Relaxed point defects in As2Te2S (R-3m)

Each is one defect in a periodic cell, named by the atoms that it adds and removes. Nearby atoms may have rearranged, and its site needn't be the most stable one. Unless it was free, the lattice is the bulk crystal's, which may come from another functional.

One S vacancy (As20S9Te20, charge -2), loosely relaxed in r2SCAN+rVV10:
49
Lattice="-9.7584 3.3804 0 -3.9034 -4.5072 -9.7124 -5.855 -5.634 9.7124" pbc="T T T"
As -7.846 -2.343 -8.14
As -12.199 -1.856 -8.095
Te -5.852 -3.481 -6.579
Te -13.761 -3.372 -6.557
Te -9.7 -3.421 -6.535
Te -11.652 0.045 -6.366
Te -11.645 -4.571 -3.2
Te -7.795 -4.517 -3.213
Te -15.491 -4.432 -3.2
Te -13.634 -1.131 -3.249
Te -9.715 -1.136 -3.185
Te -5.916 -1.096 -3.185
As -11.629 -2.232 -1.738
As -5.936 -5.606 -1.596
As -7.853 -2.238 -1.586
As -9.89 1.855 -1.569
As -13.479 -5.805 -1.47
As -9.775 -5.657 -1.484
As -17.28 -5.468 -1.546
As -4.148 -2.396 -1.437
S -15.516 -6.718 -0.061
S -11.701 -6.656 -0.075
S -7.648 -6.706 -0.083
S -5.799 -3.345 -0.15
S -9.755 -3.382 -0.002
S -13.707 -3.42 0.142
S -11.859 -0.06 0.076
S -7.809 -0.108 0.07
S -3.993 -0.046 0.058
As -15.357 -4.366 1.431
As -2.227 -1.293 1.538
As -9.731 -1.108 1.477
As -6.028 -0.962 1.466
As -9.62 -8.623 1.56
As -11.657 -4.526 1.584
As -13.575 -1.162 1.591
As -7.879 -4.53 1.734
Te -13.594 -5.674 3.181
Te -9.791 -5.626 3.181
Te -5.878 -5.631 3.248
Te -4.019 -2.333 3.192
Te -11.713 -2.246 3.21
Te -7.865 -2.196 3.202
Te -7.854 -6.803 6.354
Te -5.749 -3.396 6.549
Te -9.808 -3.345 6.527
Te -13.655 -3.28 6.573
As -7.308 -4.911 8.092
As -11.663 -4.422 8.134

One S vacancy (As20S9Te20, charge -3, atomic moments summing to 0.6 μB), loosely relaxed in r2SCAN+rVV10:
49
Lattice="-9.7584 3.3804 0 -3.9034 -4.5072 -9.7124 -5.855 -5.634 9.7124" pbc="T T T"
As -7.871 -2.348 -8.155
As -12.218 -1.808 -8.185
Te -5.755 -3.431 -6.705
Te -9.758 -3.399 -6.575
Te -13.718 -3.346 -6.593
Te -11.646 0.042 -6.403
Te -15.5 -4.398 -3.25
Te -13.625 -1.118 -3.275
Te -11.613 -4.548 -3.218
Te -7.776 -4.503 -3.224
Te -9.695 -1.124 -3.188
Te -5.887 -1.088 -3.178
As -11.619 -2.228 -1.742
As -5.908 -5.594 -1.602
As -17.254 -5.435 -1.559
As -9.869 1.793 -1.56
As -13.52 -5.752 -1.474
As -9.74 -5.586 -1.496
As -4.083 -2.4 -1.486
As -7.827 -2.175 -1.544
S -15.466 -6.692 -0.096
S -7.614 -6.714 -0.103
S -11.739 -6.577 -0.052
S -5.798 -3.361 -0.133
S -9.748 -3.364 -0.006
S -7.788 -0.131 0.044
S -13.704 -3.393 0.134
S -11.903 -0.066 0.099
S -4.038 -0.067 0.104
As -9.741 -8.736 1.15
As -15.435 -4.385 1.493
As -9.772 -1.143 1.504
As -6.01 -0.989 1.455
As -11.686 -4.563 1.562
As -2.27 -1.316 1.588
As -13.608 -1.176 1.593
As -7.9 -4.54 1.749
Te -13.62 -5.662 3.173
Te -9.816 -5.68 3.162
Te -4.052 -2.347 3.245
Te -11.73 -2.227 3.224
Te -7.895 -2.218 3.213
Te -5.898 -5.658 3.272
Te -7.852 -6.836 6.386
Te -13.652 -3.284 6.58
Te -9.734 -3.345 6.573
Te -5.862 -3.464 6.716
As -11.627 -4.397 8.127
As -7.116 -4.96 8.527

One Te vacancy (As20S10Te19, charge +2), loosely relaxed in r2SCAN+rVV10:
49
Lattice="-9.7584 3.3804 0 -3.9034 -4.5072 -9.7124 -5.855 -5.634 9.7124" pbc="T T T"
As -11.697 -2.214 -8.113
As -7.875 -2.211 -8.049
Te -13.64 -3.36 -6.498
Te -9.759 -3.382 -6.501
Te -5.864 -3.37 -6.524
Te -11.764 -0.014 -6.476
Te -15.607 -4.576 -3.204
Te -11.731 -4.557 -3.206
Te -7.837 -4.496 -3.221
Te -9.722 -1.088 -3.198
Te -5.872 -1.099 -3.208
As -9.839 -5.677 -1.644
As -6.045 -5.74 -1.571
As -11.542 -2.309 -1.55
As -7.763 -2.189 -1.591
As -17.549 -5.688 -1.54
As -13.656 -5.676 -1.528
As -3.867 -2.048 -1.538
As -9.714 1.158 -1.499
S -7.574 -6.652 -0.195
S -10.036 -3.223 -0.175
S -3.881 -0.265 -0.188
S -11.682 -6.737 -0.062
S -15.609 -6.797 -0.021
S -7.824 -0.012 -0.016
S -13.704 -3.51 0.093
S -5.944 -3.309 0.095
S -11.627 0.028 0.118
As -15.519 -4.491 1.508
As -11.779 -4.511 1.529
As -5.937 -1.233 1.522
As -13.636 -1.11 1.519
As -7.704 -4.454 1.649
As -1.902 -1.218 1.568
As -9.829 -1.023 1.557
As -9.821 -7.905 1.684
Te -13.659 -5.648 3.189
Te -9.781 -5.62 3.205
Te -5.829 -5.634 3.155
Te -11.762 -2.266 3.17
Te -7.799 -2.256 3.226
Te -3.921 -2.264 3.151
Te -7.729 -6.732 6.515
Te -13.654 -3.398 6.542
Te -9.747 -3.408 6.524
Te -5.835 -3.402 6.516
As -11.723 -4.475 8.134
As -7.743 -4.475 8.127
S -15.565 -2.27 9.683

One Te vacancy (As20S10Te19, charge -2), loosely relaxed in r2SCAN+rVV10:
49
Lattice="-9.7584 3.3804 0 -3.9034 -4.5072 -9.7124 -5.855 -5.634 9.7124" pbc="T T T"
As -11.557 -2.343 -8.229
As -7.669 -2.332 -8.04
Te -13.633 -3.402 -6.451
Te -9.735 -3.41 -6.507
Te -11.659 -0.023 -6.507
Te -5.828 -3.411 -6.355
Te -11.63 -4.652 -3.337
Te -7.918 -4.51 -3.255
Te -15.588 -4.525 -3.157
Te -5.721 -1.269 -3.142
Te -9.822 -1.182 -3.082
Te -1.946 -1.24 -3.136
As -13.444 -1.375 -2.663
As -7.827 -2.263 -1.751
As -9.81 -5.72 -1.684
As -13.506 -5.568 -1.742
As -9.689 1.046 -1.656
As -5.734 -5.619 -1.585
As -17.513 -5.705 -1.493
As -3.832 -2.456 -1.484
As -5.751 1.116 -1.383
S -13.233 -2.696 -0.81
S -9.739 -10.088 0.043
S -15.631 -6.956 0.041
S -11.635 -6.905 -0.005
S -7.926 -6.92 0.084
S -5.754 -3.411 0.089
S -7.723 0.009 0.065
S -3.846 0.107 0.082
S -9.779 -3.428 0.176
S -11.716 0.078 0.202
As -9.644 -7.949 1.386
As -7.99 -4.425 1.464
As -13.735 -0.996 1.499
As -9.829 -1.145 1.57
As -5.878 -1.137 1.579
As -11.637 -4.465 1.669
As -1.895 -1.202 1.68
As -15.571 -4.472 1.851
Te -9.786 -5.63 3.166
Te -7.802 -2.294 3.155
Te -3.905 -2.285 3.222
Te -11.687 -2.249 3.222
Te -5.876 -5.592 3.279
Te -13.629 -5.642 3.354
Te -5.787 -3.499 6.569
Te -13.584 -3.444 6.574
Te -9.729 -3.395 6.635
As -7.777 -4.55 8.326

One Te vacancy (As20S10Te19, charge -1, atomic moments summing to 0.7 μB), loosely relaxed in r2SCAN+rVV10:
49
Lattice="-9.7584 3.3804 0 -3.9034 -4.5072 -9.7124 -5.855 -5.634 9.7124" pbc="T T T"
As -11.59 -2.361 -8.225
As -7.69 -2.323 -8.037
Te -13.649 -3.4 -6.462
Te -9.744 -3.382 -6.51
Te -11.666 -0.02 -6.5
Te -5.864 -3.394 -6.357
Te -11.626 -4.629 -3.335
Te -7.877 -4.501 -3.251
Te -5.701 -1.265 -3.172
Te -15.569 -4.527 -3.148
Te -9.836 -1.189 -3.08
Te -1.924 -1.248 -3.136
As -13.393 -1.416 -2.595
As -7.794 -2.235 -1.784
As -9.789 -5.719 -1.705
As -13.483 -5.582 -1.722
As -9.68 1.038 -1.653
As -5.729 -5.637 -1.587
As -17.497 -5.728 -1.502
As -3.778 -2.471 -1.467
As -5.737 1.127 -1.42
S -13.25 -2.725 -0.726
S -9.738 -10.081 0.026
S -15.639 -6.955 0.011
S -11.609 -6.908 -0.024
S -7.954 -6.937 0.099
S -5.742 -3.392 0.105
S -7.719 0.013 0.077
S -3.827 0.084 0.088
S -9.759 -3.444 0.174
S -11.749 0.144 0.173
As -9.654 -7.951 1.383
As -8.032 -4.416 1.462
As -13.808 -0.989 1.523
As -9.806 -1.164 1.624
As -5.878 -1.114 1.57
As -11.663 -4.465 1.676
As -1.944 -1.203 1.656
As -15.589 -4.488 1.841
Te -9.81 -5.642 3.157
Te -11.694 -2.261 3.227
Te -7.815 -2.281 3.155
Te -3.916 -2.257 3.235
Te -13.645 -5.642 3.344
Te -5.878 -5.608 3.276
Te -5.77 -3.506 6.548
Te -13.573 -3.443 6.563
Te -9.708 -3.39 6.621
As -7.745 -4.542 8.312

One As vacancy (As19S10Te20, charge -3), loosely relaxed in r2SCAN+rVV10:
49
Lattice="-9.7584 3.3804 0 -3.9034 -4.5072 -9.7124 -5.855 -5.634 9.7124" pbc="T T T"
As -11.758 -2.264 -8.227
As -7.845 -2.245 -8.209
Te -13.699 -3.391 -6.552
Te -9.789 -3.369 -6.559
Te -5.881 -3.379 -6.579
Te -11.75 -0.004 -6.569
Te -15.596 -4.484 -3.169
Te -9.765 -1.137 -3.18
Te -5.846 -1.144 -3.155
Te -11.69 -4.5 -3.148
Te -7.791 -4.511 -3.138
Te -13.653 -1.129 -3.143
As -17.603 -5.695 -1.545
As -5.792 -5.651 -1.507
As -9.752 -5.638 -1.524
As -13.654 -5.516 -1.491
As -7.656 -2.314 -1.456
As -3.87 -2.267 -1.537
As -11.626 -2.246 -1.491
As -9.835 1.037 -1.496
S -13.688 -3.439 -0.06
S -5.879 -3.339 -0.064
S -11.639 0.013 -0.067
S -15.657 -6.793 -0.032
S -11.726 -6.779 -0.024
S -7.799 -6.766 0.032
S -9.814 -3.372 0
S -7.803 0.045 -0.037
S -3.897 0.035 0.014
As -9.779 -7.907 1.517
As -7.732 -4.582 1.596
As -15.631 -4.426 1.584
As -11.698 -4.439 1.606
As -9.811 -1.184 1.591
As -5.81 -1.163 1.609
As -2.045 -1.155 1.575
Te -9.781 -5.665 3.131
Te -5.824 -5.613 3.093
Te -3.904 -2.299 3.093
Te -11.701 -2.247 3.136
Te -13.686 -5.607 3.185
Te -7.773 -2.264 3.172
Te -7.8 -6.755 6.524
Te -13.642 -3.378 6.498
Te -9.757 -3.4 6.505
Te -5.857 -3.375 6.532
As -7.872 -4.475 8.141
As -11.751 -4.464 8.161
S -15.56 -2.251 9.679

One As vacancy (As19S10Te20, charge -2, atomic moments summing to 0.7 μB), loosely relaxed in r2SCAN+rVV10:
49
Lattice="-9.7584 3.3804 0 -3.9034 -4.5072 -9.7124 -5.855 -5.634 9.7124" pbc="T T T"
As -11.756 -2.252 -8.205
As -7.854 -2.253 -8.201
Te -9.801 -3.376 -6.565
Te -5.897 -3.391 -6.571
Te -11.753 -0.005 -6.563
Te -13.702 -3.39 -6.542
Te -15.579 -4.482 -3.163
Te -7.788 -4.525 -3.154
Te -9.745 -1.131 -3.19
Te -5.834 -1.144 -3.167
Te -11.687 -4.499 -3.145
Te -13.641 -1.116 -3.147
As -17.591 -5.683 -1.552
As -9.75 -5.642 -1.525
As -5.786 -5.644 -1.527
As -13.64 -5.509 -1.482
As -7.65 -2.325 -1.467
As -3.862 -2.255 -1.549
As -11.604 -2.236 -1.5
As -9.822 1.045 -1.501
S -5.901 -3.325 -0.059
S -11.601 0.004 -0.067
S -15.653 -6.804 -0.019
S -11.731 -6.77 -0.014
S -7.813 -6.763 0.035
S -13.669 -3.454 -0.048
S -9.803 -3.366 -0.007
S -7.787 0.029 -0.034
S -3.907 0.041 0.02
As -9.791 -7.904 1.522
As -7.757 -4.598 1.605
As -15.647 -4.43 1.594
As -11.722 -4.439 1.602
As -9.806 -1.168 1.599
As -5.84 -1.176 1.595
As -2.054 -1.158 1.585
Te -9.795 -5.66 3.142
Te -5.83 -5.616 3.101
Te -3.93 -2.332 3.082
Te -11.732 -2.222 3.122
Te -13.693 -5.598 3.183
Te -7.782 -2.276 3.174
Te -7.784 -6.758 6.527
Te -13.626 -3.374 6.49
Te -9.752 -3.381 6.507
Te -5.854 -3.381 6.527
As -7.851 -4.484 8.137
As -11.74 -4.467 8.152
S -15.577 -2.245 9.675

One interstitial S atom (As20S11Te20, charge -2), relaxed in r2SCAN+rVV10:
51
Lattice="-9.7584 3.3804 0 -3.9034 -4.5072 -9.7124 -5.855 -5.634 9.7124" pbc="T T T"
As -7.875 -2.279 -8.263
As -11.694 -2.283 -8.229
Te -9.791 -3.425 -6.655
Te -13.707 -3.331 -6.592
Te -6.252 -3.583 -6.542
Te -11.349 -0.168 -6.53
S -3.852 -2.303 -5.048
Te -15.619 -4.538 -3.168
Te -11.651 -4.531 -3.164
Te -7.788 -4.503 -3.185
Te -13.644 -1.272 -3.2
Te -9.77 -1.085 -3.18
Te -5.89 -1.105 -3.242
As -5.876 -5.686 -1.575
As -3.911 -2.283 -1.621
As -7.844 -2.188 -1.618
As -13.54 -5.684 -1.549
As -9.73 -5.683 -1.461
As -17.528 -5.599 -1.471
As -11.749 -2.272 -1.532
As -9.752 1.216 -1.509
S -15.665 -6.775 -0.055
S -13.602 -3.372 -0.066
S -5.822 -3.355 -0.079
S -3.922 -0.067 -0.083
S -11.756 -0.026 -0.06
S -9.806 -10.109 0.003
S -7.81 -6.78 0
S -11.675 -6.666 -0.021
S -9.764 -3.343 -0.001
S -7.761 -0.002 -0.031
As -15.545 -4.557 1.446
As -7.817 -4.458 1.424
As -11.675 -4.432 1.419
As -5.877 -1.156 1.394
As -2.051 -1.163 1.449
As -13.71 -1.132 1.471
As -9.797 -1.105 1.514
As -9.768 -7.871 2.397
Te -13.605 -5.651 3.067
Te -5.888 -5.666 3.097
Te -3.969 -2.317 3.103
Te -11.756 -2.185 3.125
Te -7.792 -2.206 3.088
Te -9.741 -5.247 3.162
Te -13.669 -3.352 6.548
Te -7.707 -6.667 6.571
Te -9.714 -3.391 6.554
Te -5.846 -3.361 6.596
As -11.728 -4.506 8.1
As -7.693 -4.531 8.268

One interstitial S atom (As20S11Te20, charge -1, atomic moments summing to 0.5 μB), loosely relaxed in r2SCAN+rVV10:
51
Lattice="-9.7584 3.3804 0 -3.9034 -4.5072 -9.7124 -5.855 -5.634 9.7124" pbc="T T T"
As -11.752 -2.285 -8.289
As -7.844 -2.254 -8.187
Te -9.87 -3.358 -6.607
Te -13.693 -3.333 -6.563
Te -11.464 -0.019 -6.593
Te -6.559 -3.796 -6.232
S -4.552 -2.708 -5.711
Te -15.571 -4.487 -3.15
Te -13.623 -1.182 -3.158
Te -9.738 -1.095 -3.215
Te -5.874 -1.068 -3.173
Te -11.617 -4.516 -3.142
Te -7.794 -4.534 -3.021
As -11.666 -2.281 -1.586
As -7.832 -2.207 -1.582
As -3.949 -2.25 -1.591
As -9.763 1.223 -1.56
As -13.53 -5.67 -1.489
As -5.8 -5.678 -1.522
As -17.501 -5.615 -1.512
As -9.736 -5.704 -1.42
S -5.782 -3.292 -0.07
S -15.552 -6.767 0.007
S -11.742 -6.758 0.015
S -13.523 -3.408 -0.026
S -9.723 -3.321 0.026
S -3.906 0.019 -0.026
S -0.024 -0.026 -0.029
S -11.685 0.061 -0.019
S -7.804 0.086 -0.018
S -7.793 -6.776 0.051
As -13.69 -1.143 1.443
As -5.876 -1.104 1.449
As -15.484 -4.529 1.545
As -11.682 -4.445 1.467
As -7.783 -4.415 1.485
As -2.01 -1.217 1.494
As -9.797 -1.095 1.513
As -9.491 -7.754 1.802
Te -5.811 -5.62 3.116
Te -9.629 -5.429 3.122
Te -3.981 -2.355 3.089
Te -11.723 -2.217 3.117
Te -7.788 -2.198 3.116
Te -13.569 -5.628 3.162
Te -7.769 -6.705 6.497
Te -9.713 -3.361 6.545
Te -13.628 -3.335 6.533
Te -5.809 -3.356 6.604
As -11.708 -4.471 8.157
As -7.778 -4.516 8.199

One interstitial Te atom (As20S10Te21, charge -2), loosely relaxed in r2SCAN+rVV10:
51
Lattice="-9.7584 3.3804 0 -3.9034 -4.5072 -9.7124 -5.855 -5.634 9.7124" pbc="T T T"
As -7.784 -2.331 -8.233
As -11.724 -2.346 -8.119
Te -5.984 -3.47 -6.574
Te -13.685 -3.365 -6.551
Te -9.732 -3.397 -6.59
Te -11.575 -0.088 -6.553
Te -3.79 -2.109 -4.707
Te -11.679 -4.53 -3.215
Te -15.623 -4.566 -3.149
Te -7.783 -4.485 -3.141
Te -13.853 -1.382 -3.137
Te -9.81 -1.081 -3.075
Te -6.19 -1.067 -3.129
As -3.99 -2.311 -2.032
As -13.623 -5.646 -1.592
As -9.748 -5.59 -1.608
As -9.646 1.129 -1.473
As -5.894 -5.711 -1.419
As -17.511 -5.628 -1.428
As -11.774 -2.283 -1.418
As -7.953 -2.23 -1.435
S -15.627 -6.735 -0.066
S -13.659 -3.41 -0.057
S -5.86 -3.382 -0.029
S -9.925 -3.319 0.012
S -11.753 -0.125 0.011
S -3.798 -0.044 -0.027
S -9.731 -10.003 0.089
S -7.914 -6.864 0.071
S -11.637 -6.71 0.057
S -7.735 -0.068 0.059
As -5.921 -1.15 1.447
As -2.105 -1.095 1.442
As -9.686 -7.865 1.487
As -15.514 -4.606 1.543
As -11.694 -4.491 1.458
As -7.733 -4.443 1.521
As -13.687 -1.082 1.508
As -9.911 -1.085 1.55
Te -13.643 -5.694 3.143
Te -5.916 -5.67 3.147
Te -9.762 -5.388 3.108
Te -3.902 -2.284 3.112
Te -7.78 -2.241 3.126
Te -11.801 -2.246 3.172
Te -7.246 -6.492 6.516
Te -9.686 -3.437 6.542
Te -13.607 -3.404 6.638
Te -5.795 -3.293 6.569
As -11.639 -4.465 8.172
As -7.669 -4.461 8.238

One interstitial As atom (As21S10Te20, charge +5), loosely relaxed in r2SCAN+rVV10:
51
Lattice="-9.7584 3.3804 0 -3.9034 -4.5072 -9.7124 -5.855 -5.634 9.7124" pbc="T T T"
As -11.729 -2.481 -8.327
As -7.844 -2.318 -8.141
Te -9.781 -3.398 -6.566
Te -13.658 -3.387 -6.529
Te -5.858 -3.366 -6.538
Te -11.699 -0.168 -6.492
Te -15.62 -4.517 -3.187
Te -11.692 -4.497 -3.198
Te -7.801 -4.51 -3.19
Te -13.687 -1.138 -3.183
Te -5.877 -1.123 -3.159
Te -9.706 -1.182 -3.127
Te -1.934 -1.163 -3.002
As -11.772 -2.251 -1.675
As -5.999 -5.676 -1.566
As -13.68 -5.614 -1.645
As -9.448 1.035 -1.629
As -9.719 -5.697 -1.537
As -17.564 -5.562 -1.538
As -7.787 -2.367 -1.548
As -4.151 -2.382 -1.487
S -11.569 -6.903 -0.058
S -7.809 -6.786 -0.125
S -5.788 -3.356 -0.086
S -7.828 0.094 -0.009
S -9.753 -10.019 0.083
S -15.628 -6.683 0.056
S -13.682 -3.435 0.098
S -9.641 -3.44 0.098
S -11.82 -0.021 0.113
S -3.956 0.009 0.097
As -9.814 -8.069 1.433
As -13.41 -0.903 1.415
As -15.633 -4.687 1.508
As -8.059 -4.379 1.535
As -12.053 -4.292 1.465
As -5.713 -1.107 1.58
As -1.936 -1.067 1.575
As -9.748 -1.153 1.688
Te -13.707 -5.643 3.166
Te -9.927 -5.547 3.153
Te -11.742 -2.216 3.194
Te -7.803 -2.242 3.203
Te -3.843 -2.189 3.19
Te -5.731 -5.603 3.264
As -7.8 -6.719 4.156
Te -13.552 -3.38 6.509
Te -5.819 -3.353 6.49
Te -9.711 -3.331 6.508
As -11.59 -4.502 8.097
As -7.753 -4.261 8.182

One interstitial As atom (As21S10Te20, charge +3), relaxed in r2SCAN+rVV10:
51
Lattice="-9.7584 3.3804 0 -3.9034 -4.5072 -9.7124 -5.855 -5.634 9.7124" pbc="T T T"
As -11.825 -2.418 -8.258
Te -13.689 -3.408 -6.551
Te -9.779 -3.364 -6.58
Te -5.886 -3.354 -6.598
Te -11.724 0.003 -6.607
As -3.829 -2.576 -4.932
Te -15.632 -4.507 -3.2
Te -11.677 -4.475 -3.209
Te -7.813 -4.498 -3.2
Te -9.693 -1.127 -3.185
Te -5.853 -1.095 -3.153
Te -13.647 -1.122 -3.11
As -17.629 -5.638 -1.665
As -9.769 -5.652 -1.601
As -13.68 -5.63 -1.594
As -7.744 -2.3 -1.589
As -6.039 -5.691 -1.495
As -11.395 -2.361 -1.527
As -3.878 -2.213 -1.523
As -9.69 1.148 -1.527
S -11.72 -6.809 -0.08
S -7.733 -6.658 -0.123
S -9.763 -3.332 -0.124
S -3.946 0.112 -0.06
S -15.48 -6.783 -0.032
S -5.901 -3.416 0.04
S -9.745 3.301 -0.03
S -13.797 -3.411 0.084
S -11.69 0.068 0.08
S -7.906 0.055 0.069
As -13.85 -7.787 1.418
As -15.423 -4.349 1.439
As -9.838 -7.921 1.464
As -7.688 -4.458 1.478
As -1.901 -1.28 1.456
As -13.648 -1.082 1.542
As -11.739 -4.523 1.626
As -9.771 -1.134 1.558
As -5.849 -1.123 1.597
Te -9.742 -5.628 3.106
Te -5.864 -5.585 3.132
Te -13.681 -5.592 3.171
Te -11.739 -2.286 3.182
Te -7.798 -2.251 3.165
Te -3.909 -2.242 3.169
Te -13.678 -3.373 6.518
Te -9.757 -3.357 6.525
Te -5.871 -3.373 6.511
Te -7.786 -6.778 6.567
As -11.627 -4.465 8.195
As -7.886 -4.411 8.24

One interstitial As atom (As21S10Te20, charge +4, atomic moments summing to 0.7 μB), relaxed in r2SCAN+rVV10:
51
Lattice="-9.7584 3.3804 0 -3.9034 -4.5072 -9.7124 -5.855 -5.634 9.7124" pbc="T T T"
As -11.718 -2.475 -8.294
As -7.841 -2.295 -8.159
Te -9.765 -3.4 -6.567
Te -11.711 -0.196 -6.562
Te -13.652 -3.39 -6.542
Te -5.858 -3.358 -6.535
Te -15.623 -4.525 -3.183
Te -11.696 -4.508 -3.194
Te -7.805 -4.512 -3.191
Te -13.681 -1.141 -3.175
Te -5.859 -1.127 -3.178
Te -9.723 -1.167 -3.143
Te -1.912 -1.151 -2.905
As -11.76 -2.258 -1.652
As -5.999 -5.674 -1.567
As -13.676 -5.629 -1.616
As -7.795 -2.347 -1.553
As -9.46 1.015 -1.589
As -9.744 -5.677 -1.536
As -17.567 -5.575 -1.536
As -4.15 -2.381 -1.479
S -11.616 -6.84 -0.053
S -7.805 -6.782 -0.102
S -5.826 -3.361 -0.071
S -15.62 -6.713 0.041
S -7.787 0.043 -0.007
S -9.767 -10.019 0.083
S -13.643 -3.422 0.059
S -9.66 -3.416 0.071
S -11.824 -0.027 0.103
S -3.937 0.026 0.071
As -13.404 -0.917 1.436
As -9.803 -8.044 1.456
As -15.647 -4.667 1.501
As -8.009 -4.413 1.512
As -12.019 -4.298 1.45
As -9.727 -1.162 1.648
As -5.735 -1.115 1.57
As -1.926 -1.055 1.566
Te -9.917 -5.532 3.134
Te -13.706 -5.628 3.154
Te -5.766 -5.581 3.197
Te -7.794 -2.253 3.184
Te -11.72 -2.208 3.18
Te -3.84 -2.192 3.185
As -7.809 -6.726 4.21
Te -13.58 -3.382 6.53
Te -5.836 -3.358 6.514
Te -9.725 -3.343 6.516
As -11.599 -4.518 8.112
As -7.778 -4.273 8.22

One interstitial As atom (As21S10Te20, charge +2, atomic moments summing to 0.6 μB), loosely relaxed in r2SCAN+rVV10:
51
Lattice="-9.7584 3.3804 0 -3.9034 -4.5072 -9.7124 -5.855 -5.634 9.7124" pbc="T T T"
As -11.771 -2.316 -8.206
Te -13.677 -3.377 -6.561
Te -9.775 -3.359 -6.58
Te -5.897 -3.368 -6.641
Te -11.696 -0.015 -6.63
As -3.906 -2.35 -4.857
Te -15.619 -4.512 -3.192
Te -11.671 -4.483 -3.197
Te -7.792 -4.507 -3.151
Te -9.709 -1.119 -3.166
Te -13.668 -1.125 -3.139
Te -5.874 -1.105 -3.125
As -17.585 -5.646 -1.614
As -13.652 -5.623 -1.585
As -9.758 -5.649 -1.585
As -5.978 -5.682 -1.519
As -11.506 -2.301 -1.537
As -7.827 -2.267 -1.493
As -3.881 -2.236 -1.466
As -9.662 1.091 -1.476
S -7.745 -6.709 -0.099
S -9.764 -3.31 -0.106
S -3.926 0.038 -0.051
S -15.539 -6.762 -0.048
S -11.728 -6.774 -0.04
S -5.896 -3.405 0.036
S -11.694 0.028 0.015
S -7.863 -0.002 0.018
S -9.743 3.344 -0.006
S -13.694 -3.453 0.063
As -9.797 -7.906 1.434
As -13.781 -7.825 1.423
As -15.526 -4.453 1.429
As -11.821 -4.502 1.52
As -7.707 -4.462 1.493
As -1.911 -1.204 1.471
As -13.652 -1.12 1.533
As -9.769 -1.125 1.547
As -5.853 -1.112 1.562
Te -13.694 -5.633 3.119
Te -9.744 -5.634 3.095
Te -5.873 -5.624 3.102
Te -3.903 -2.256 3.134
Te -11.736 -2.275 3.154
Te -7.806 -2.245 3.156
Te -13.659 -3.392 6.533
Te -9.746 -3.379 6.525
Te -5.854 -3.38 6.524
Te -7.755 -6.769 6.587
As -7.856 -4.458 8.2
As -11.657 -4.439 8.172

S in place of one As atom (As19S11Te20, charge +1), loosely relaxed in r2SCAN+rVV10:
50
Lattice="-9.7584 3.3804 0 -3.9034 -4.5072 -9.7124 -5.855 -5.634 9.7124" pbc="T T T"
S -3.931 -4.51 -9.689
As -11.701 -2.256 -8.159
As -7.812 -2.274 -8.157
Te -13.669 -3.374 -6.558
Te -11.703 0.02 -6.557
Te -9.752 -3.4 -6.548
Te -5.872 -3.394 -6.545
Te -11.697 -4.503 -3.157
Te -7.787 -4.526 -3.174
Te -9.76 -1.126 -3.158
Te -5.849 -1.124 -3.154
Te -15.603 -4.509 -3.139
Te -13.654 -1.132 -3.146
As -17.545 -5.623 -1.531
As -13.633 -5.604 -1.518
As -9.739 -5.646 -1.525
As -5.856 -5.634 -1.534
As -7.807 -2.263 -1.525
As -11.724 -2.239 -1.539
As -3.917 -2.247 -1.498
As -9.775 1.123 -1.546
S -7.821 -6.771 -0.004
S -15.619 -6.73 0.027
S -11.702 -6.731 0.016
S -13.644 -3.423 -0.002
S -9.726 -3.386 0.009
S -5.865 -3.344 -0.003
S -11.709 0.014 0
S -7.81 -0.039 0.029
S -3.924 -0.029 -0.011
As -9.759 -7.883 1.538
As -15.595 -4.552 1.469
As -11.747 -4.544 1.468
As -7.858 -4.472 1.505
As -9.761 -1.092 1.488
As -5.906 -1.133 1.458
As -1.912 -1.129 1.478
S -13.683 -1.105 1.716
Te -13.664 -5.649 3.138
Te -5.821 -5.607 3.139
Te -3.928 -2.3 3.131
Te -11.78 -2.223 3.125
Te -7.86 -2.249 3.148
Te -9.753 -5.617 3.166
Te -7.786 -6.753 6.563
Te -13.656 -3.385 6.559
Te -9.761 -3.375 6.551
Te -5.852 -3.383 6.558
As -11.677 -4.509 8.145
As -7.789 -4.517 8.167

As in place of one S atom (As21S9Te20, charge -1), relaxed in r2SCAN+rVV10:
50
Lattice="-9.7584 3.3804 0 -3.9034 -4.5072 -9.7124 -5.855 -5.634 9.7124" pbc="T T T"
As -7.824 -2.283 -8.173
As -11.746 -2.236 -8.215
Te -13.665 -3.375 -6.571
Te -5.849 -3.381 -6.563
Te -11.715 -0.009 -6.562
Te -9.718 -3.411 -6.529
Te -15.553 -4.479 -3.189
Te -9.742 -1.18 -3.193
Te -13.641 -1.116 -3.151
Te -5.844 -1.128 -3.153
Te -11.691 -4.529 -3.142
Te -7.774 -4.523 -3.148
As -13.669 -5.632 -1.562
As -11.675 -2.257 -1.55
As -17.595 -5.655 -1.504
As -5.833 -5.652 -1.537
As -9.736 -5.65 -1.529
As -3.886 -2.256 -1.533
As -7.807 -2.244 -1.542
As -9.743 1.164 -1.503
S -15.62 -6.766 -0.009
S -11.682 -6.766 -0.001
S -7.797 -6.761 -0.004
S -13.657 -3.392 -0.005
S -9.757 -3.374 -0.005
S -5.856 -3.377 0.002
S -11.715 0.001 -0.003
S -7.827 -0.002 -0.015
S -3.896 0.013 -0.001
As -9.769 -7.924 1.498
As -15.614 -4.513 1.519
As -11.711 -4.514 1.536
As -7.826 -4.508 1.537
As -13.686 -1.115 1.525
As -9.77 -1.125 1.513
As -1.91 -1.112 1.498
As -5.846 -1.133 1.552
Te -13.665 -5.637 3.147
Te -5.871 -5.643 3.146
Te -11.734 -2.239 3.14
Te -7.821 -2.239 3.138
Te -9.766 -5.583 3.184
Te -3.956 -2.284 3.175
Te -9.792 -3.352 6.523
Te -7.793 -6.757 6.555
Te -13.664 -3.378 6.562
Te -5.85 -3.384 6.561
As -11.682 -4.493 8.161
As -7.767 -4.521 8.211
As -15.607 -2.257 9.705
